Relaxed structures from a DFT study of these cases:
- tricarbonyl(trimethylenemethane)ruthenium adsorbed on a full inhibitor layer of ethanol (bound by EtOH → C2H5O* + ½ H2; 5.9 per nm²) on bare Mo(110)
- the reaction Ru(tmm)(CO)3 → C7H5O3Ru* + H* (by C-H scission; Ru(tmm)(CO)3 = tricarbonyl(trimethylenemethane)ruthenium) at a full inhibitor layer of ethanol (bound by EtOH → C2H5O* + ½ H2; 5.9 per nm²) on bare Mo(110)
- the reaction Ru(tmm)(CO)3 → Ru(tmm)(CO)3* (between the inhibitors; Ru(tmm)(CO)3 = tricarbonyl(trimethylenemethane)ruthenium) at a full inhibitor layer of ethanol (bound by EtOH → C2H5O* + ½ H2; 5.9 per nm²) on bare Mo(110)
- the reaction [C2H5O]* + Ru(tmm)(CO)3 → [C2H5O]Ru(tmm)(CO)2* + CO (Ru(tmm)(CO)3 = tricarbonyl(trimethylenemethane)ruthenium) at a full inhibitor layer of ethanol (bound by EtOH → C2H5O* + ½ H2; 5.9 per nm²) on bare Mo(110)
- tricarbonyl(trimethylenemethane)ruthenium adsorbed on a full inhibitor layer of ethanol (bound by EtOH → C2H5O* + ½ H2; 5.9 per nm²), less one molecule per cell, on bare Mo(110)
- the reaction Ru(tmm)(CO)3 → C7H5O3Ru* + H* (by C-H scission; Ru(tmm)(CO)3 = tricarbonyl(trimethylenemethane)ruthenium) at a full inhibitor layer of ethanol (bound by EtOH → C2H5O* + ½ H2; 5.9 per nm²), less one molecule per cell, on bare Mo(110)
- the reaction [C2H5O]* + Ru(tmm)(CO)3 → [C2H5O]Ru(tmm)(CO)2* + CO (Ru(tmm)(CO)3 = tricarbonyl(trimethylenemethane)ruthenium) at a full inhibitor layer of ethanol (bound by EtOH → C2H5O* + ½ H2; 5.9 per nm²), less one molecule per cell, on bare Mo(110)
- the reaction Ru(tmm)(CO)3 → Ru(tmm)(CO)3* (between the inhibitors; Ru(tmm)(CO)3 = tricarbonyl(trimethylenemethane)ruthenium) at a full inhibitor layer of ethanol (bound by EtOH → C2H5O* + ½ H2; 5.9 per nm²), less one molecule per cell, on bare Mo(110)

They can include metastable forms and reference structures, such as a clean host or a free molecule. Learned potentials proposed many of the starting structures, and made any amorphous part.

A slab (C16H40Mo88O8), relaxed in r2SCAN+rVV10 with the first 44 atoms held:
152
Lattice="12.9631 0 0 -6.1003 11.8623 0 0 0 25" pbc="T T F"
Mo 6.482 0 6
Mo 9.15 0.539 6
Mo 11.819 1.078 6
Mo 1.525 1.618 6
Mo 4.194 2.157 6
Mo 6.863 2.696 6
Mo 9.532 3.235 6
Mo -0.762 3.774 6
Mo 1.906 4.314 6
Mo 4.575 4.853 6
Mo 7.244 5.392 6
Mo -3.05 5.931 6
Mo -0.381 6.47 6
Mo 2.288 7.01 6
Mo 4.957 7.549 6
Mo 7.625 8.088 6
Mo -2.669 8.627 6
Mo 0 9.166 6
Mo 2.669 9.706 6
Mo 5.338 10.245 6
Mo -4.957 10.784 6
Mo -2.288 11.323 6
Mo 0 0 8.223
Mo 2.669 0.539 8.223
Mo 5.338 1.078 8.223
Mo 8.007 1.618 8.223
Mo 10.676 2.157 8.223
Mo 0.381 2.696 8.223
Mo 3.05 3.235 8.223
Mo 5.719 3.774 8.223
Mo 8.388 4.314 8.223
Mo -1.906 4.853 8.223
Mo 0.763 5.392 8.223
Mo 3.431 5.931 8.223
Mo 6.1 6.47 8.223
Mo 8.769 7.01 8.223
Mo -1.525 7.549 8.223
Mo 1.144 8.088 8.223
Mo 3.813 8.627 8.223
Mo 6.482 9.166 8.223
Mo -3.813 9.706 8.223
Mo -1.144 10.245 8.223
Mo 1.525 10.784 8.223
Mo 4.194 11.323 8.223
Mo 6.86 2.69 10.448
Mo 9.548 3.244 10.427
Mo 1.901 4.316 10.443
Mo 4.586 4.882 10.445
Mo 7.27 5.405 10.438
Mo -2.683 8.623 10.415
Mo 2.676 9.711 10.414
Mo -4.956 10.784 10.45
Mo 6.492 0.001 10.459
Mo 9.166 0.532 10.466
Mo 11.831 1.09 10.483
Mo 1.527 1.605 10.471
Mo 4.193 2.166 10.455
Mo -0.74 3.79 10.474
Mo -3.025 5.939 10.451
Mo -0.371 6.489 10.47
Mo 2.272 7.007 10.49
Mo 4.943 7.54 10.456
Mo 7.618 8.067 10.489
Mo 0.003 9.172 10.483
Mo 5.349 10.256 10.489
Mo -2.273 11.338 10.488
Mo 5.842 3.836 12.548
Mo -1.965 4.786 12.528
Mo 6.45 9.182 12.533
Mo 2.624 0.562 12.608
Mo 8.034 1.696 12.551
Mo 0.389 2.77 12.645
Mo 3.184 3.264 12.569
Mo 8.419 4.278 12.564
Mo 3.425 5.854 12.587
Mo 8.809 7.039 12.647
Mo -1.548 7.539 12.632
Mo 1.17 8.145 12.582
Mo 3.83 8.643 12.645
Mo -3.781 9.773 12.612
Mo -1.242 10.207 12.586
Mo 1.519 10.844 12.647
Mo 4.071 11.243 12.615
Mo 5.418 1.136 12.749
Mo 10.749 2.13 12.662
Mo 0.078 0.082 12.755
Mo 0.837 5.367 12.796
Mo 6.16 6.427 12.765
O 11.241 0.493 14.095
O 3.646 1.708 14.082
O 4.461 6.987 14.065
O 0.024 7.081 14.081
O 7.546 10.175 14.067
O -0.147 11.307 14.062
O 0.601 3.99 14.414
O 7.548 6.888 14.368
H -1.137 4.892 15.101
H -1.086 3.15 15.239
C -0.467 4.047 15.346
H 7.677 5.044 15.298
H 3.261 4.022 15.444
H -3.061 6.138 15.439
C -0.255 7.468 15.44
H -0.941 8.324 15.391
C 10.918 0.188 15.464
C 3.326 1.883 15.47
C 7.768 6.115 15.544
C 4.285 6.71 15.461
H 7.524 8.757 15.532
C 7.585 9.844 15.464
H 4.775 10.958 15.541
C -0.229 11.217 15.489
H 2.237 1.801 15.559
H 3.274 6.315 15.586
H 1.574 8.575 15.636
H -3.241 9.89 15.619
H 9.911 0.574 15.65
H 4.983 5.913 15.732
H 6.353 1.429 15.835
H 4.864 3.352 15.796
H 0.136 10.228 15.775
H -1.287 11.278 15.763
H 7.737 0.338 15.868
H -0.788 6.65 15.93
H 3.841 8.752 15.949
H 6.704 10.277 15.941
H -0.034 0.709 16.039
H 3.787 1.07 16.037
C 3.792 3.226 15.971
H -4.026 11.429 16.005
C -4.11 10.346 16.106
C 6.687 0.437 16.151
C 9.121 6.397 16.159
C 0.997 7.83 16.195
H 5.529 8.292 16.215
H 6.975 6.353 16.265
C 4.497 7.949 16.294
C 11.916 0.765 16.448
H 1.629 6.958 16.35
H -3.728 7.452 16.416
H 11.701 1.804 16.684
C 0.066 4.167 16.757
H 0.697 5.051 16.863
H 0.671 3.291 17.003
H 3.595 3.316 17.043
H 9.256 5.796 17.064
H 6.602 0.362 17.238
H 0.733 8.243 17.173
H -4.098 10.089 17.169
H 4.275 7.74 17.344
H 11.889 0.196 17.38
H -0.755 4.234 17.476

A slab (C22H46Mo88O10Ru), relaxed in r2SCAN+rVV10 with the first 44 atoms held:
167
Lattice="12.9631 0 0 -6.1003 11.8623 0 0 0 27.5" pbc="T T F"
Mo 6.482 0 6
Mo 9.15 0.539 6
Mo 11.819 1.078 6
Mo 1.525 1.618 6
Mo 4.194 2.157 6
Mo 6.863 2.696 6
Mo 9.532 3.235 6
Mo -0.762 3.774 6
Mo 1.906 4.314 6
Mo 4.575 4.853 6
Mo 7.244 5.392 6
Mo -3.05 5.931 6
Mo -0.381 6.47 6
Mo 2.288 7.01 6
Mo 4.957 7.549 6
Mo 7.625 8.088 6
Mo -2.669 8.627 6
Mo 0 9.166 6
Mo 2.669 9.706 6
Mo 5.338 10.245 6
Mo -4.957 10.784 6
Mo -2.288 11.323 6
Mo 0 0 8.223
Mo 2.669 0.539 8.223
Mo 5.338 1.078 8.223
Mo 8.007 1.618 8.223
Mo 10.676 2.157 8.223
Mo 0.381 2.696 8.223
Mo 3.05 3.235 8.223
Mo 5.719 3.774 8.223
Mo 8.388 4.314 8.223
Mo -1.906 4.853 8.223
Mo 0.763 5.392 8.223
Mo 3.431 5.931 8.223
Mo 6.1 6.47 8.223
Mo 8.769 7.01 8.223
Mo -1.525 7.549 8.223
Mo 1.144 8.088 8.223
Mo 3.813 8.627 8.223
Mo 6.482 9.166 8.223
Mo -3.813 9.706 8.223
Mo -1.144 10.245 8.223
Mo 1.525 10.784 8.223
Mo 4.194 11.323 8.223
Mo 9.192 0.548 10.396
Mo 1.539 1.614 10.417
Mo 6.835 2.713 10.415
Mo 9.533 3.235 10.403
Mo 1.897 4.328 10.449
Mo 4.951 7.519 10.442
Mo -2.682 8.629 10.428
Mo 5.338 10.233 10.435
Mo -4.968 10.763 10.428
Mo 11.81 1.061 10.469
Mo 4.193 2.174 10.47
Mo -0.767 3.769 10.457
Mo 4.564 4.877 10.462
Mo 7.26 5.39 10.476
Mo 9.901 5.926 10.463
Mo -0.377 6.476 10.506
Mo 2.269 6.996 10.496
Mo 7.613 8.056 10.497
Mo 0.008 9.164 10.495
Mo 2.688 9.71 10.475
Mo -2.264 11.344 10.49
Mo 0.37 11.857 10.471
Mo 7.96 1.645 12.433
Mo 0.042 0.042 12.519
Mo 3.915 8.607 12.526
Mo 2.511 0.54 12.567
Mo 0.318 2.791 12.559
Mo 3.083 3.271 12.59
Mo 5.74 3.683 12.593
Mo -1.939 4.703 12.589
Mo -1.55 7.511 12.635
Mo 6.533 9.119 12.567
Mo -3.755 9.736 12.595
Mo -1.272 10.243 12.629
Mo 1.648 10.734 12.61
Mo 10.63 2.094 12.743
Mo 8.456 4.3 12.655
Mo 3.406 5.826 12.681
Mo 6.046 6.371 12.736
Mo 8.835 7.033 12.698
Mo 1.145 8.151 12.694
Mo 0.805 5.439 12.789
Mo 4.146 11.232 12.815
Mo 5.335 1.059 12.876
O 3.313 1.732 14.105
O -0.361 4.191 14.135
O 7.714 5.817 14.063
O -0.051 7.089 14.135
O 8.031 8.822 14.156
C 7.125 2.051 14.286
O 4.577 6.495 14.322
O -0.78 11.36 14.341
O 10.939 0.735 14.419
O 5.952 2.506 14.573
H 4.079 8.732 14.612
C 1.635 9.62 14.55
C 4.103 9.849 14.6
H 1.895 8.54 14.662
H 6.684 11.749 14.798
Ru 8.862 1.477 14.903
C 2.805 10.408 14.946
H -0.286 1.638 15.039
H 1.817 2.672 15.104
H 0.749 9.877 15.118
C 12.139 0.7 15.198
H 4.937 10.147 15.231
C 2.615 1.966 15.341
H -4.669 10.503 15.297
C 7.997 9.457 15.446
H -1.618 3.396 15.546
C -0.821 4.15 15.498
C 7.716 5.663 15.496
C -0.332 7.447 15.505
H -0.595 8.508 15.508
H -1.906 10.096 15.483
C -1.557 11.132 15.515
H -2.451 11.751 15.478
H 9.548 4.609 15.632
C 4.417 5.947 15.627
H 2.132 1.029 15.655
H 7.14 4.762 15.728
H -1.289 5.111 15.696
H 3.427 5.479 15.682
H -3.24 6.37 15.65
H 5.15 5.149 15.777
H -1.231 6.903 15.795
H 6.955 9.451 15.795
H 7.198 6.533 15.909
C 2.656 11.477 15.94
C 9.119 5.535 16.009
H 1.538 6.501 15.966
H -3.1 8.571 16.028
H 3.995 3.422 16.084
H 1.153 4.427 16.345
C 3.509 2.512 16.424
H 1.691 11.444 16.43
C 8.75 2.357 16.509
C 0.236 3.873 16.545
C 0.82 7.161 16.457
C -4.066 8.812 16.475
H 0.481 2.816 16.624
H 5.497 7.545 16.609
H 3.744 7.753 16.61
H 5.862 0.458 16.747
C 11.946 0.474 16.681
H 4.287 1.808 16.703
C 4.544 7.016 16.694
H 1.345 8.072 16.742
H 3.45 11.462 16.681
C -0.785 11.377 16.797
H 8.473 7.901 16.889
H 5.478 11.338 16.916
H -0.07 10.577 16.999
H 11.249 1.21 17.089
H 9.129 5.505 17.101
H -0.05 0.599 17.177
H 2.908 2.738 17.309
H -3.898 9.512 17.298
H 0.469 6.668 17.364
O 8.581 2.913 17.521
H -0.151 4.19 17.517
H -1.481 11.421 17.639
H 4.491 6.561 17.686
